Relaxed point defects in InCu3Te4 (I-42m)

Each is one defect in a periodic cell, named by the atoms that it adds and removes. Nearby atoms may have rearranged, and its site needn't be the most stable one. Unless it was free, the lattice is the bulk crystal's, which may come from another functional.

One Cu vacancy (Cu17In6Te24), relaxed in r2SCAN+rVV10:
47
Lattice="3.0211 -9.0634 -5.9125 3.0211 9.0634 -5.9125 12.0845 24.1691 0" pbc="T T T"
Te 10.377 10.386 -10.314
Te 16.503 22.54 -10.229
Cu 9.047 6.071 -8.921
Cu 9.08 12.06 -8.922
Cu 12.084 15.104 -8.877
Cu 15.106 18.131 -8.864
Cu 6.017 2.988 -8.821
Cu 15.145 24.187 -8.818
Te 4.643 -4.641 -7.49
Te 7.445 4.667 -7.525
Te 4.665 7.437 -7.525
Te 10.692 7.436 -7.516
Te 7.432 10.697 -7.516
Te 10.684 13.464 -7.525
Te 13.477 16.729 -7.496
Te 10.694 19.525 -7.494
Te 13.491 22.758 -7.491
Te 4.729 1.319 -7.415
In 3.048 3.001 -5.957
In 9.05 15.141 -5.962
In 9.02 2.993 -5.889
Cu 6.039 6.032 -5.918
In 3.038 9.06 -5.91
In 9.05 9.054 -5.918
Cu 6.048 12.083 -5.91
Cu 12.09 12.091 -5.92
Cu 12.08 18.123 -5.9
Cu 12.088 24.171 -5.922
In 3.054 -2.999 -5.847
Te 4.73 -1.31 -4.394
Te 4.63 4.666 -4.313
Te 7.413 7.437 -4.307
Te 4.656 10.696 -4.305
Te 10.691 10.687 -4.331
Te 7.454 13.486 -4.33
Te 10.707 16.713 -4.299
Te 13.482 19.504 -4.298
Te 10.683 22.771 -4.335
Te 13.476 25.573 -4.328
Cu 3.049 -0.019 -3.006
Cu 9.068 12.084 -2.958
Cu 9.033 18.149 -3.012
Cu 12.079 21.149 -2.962
Cu 3.046 6.078 -2.906
Cu 6.011 9.038 -2.907
Te 10.441 19.748 -1.612
Te 4.337 7.753 -1.5
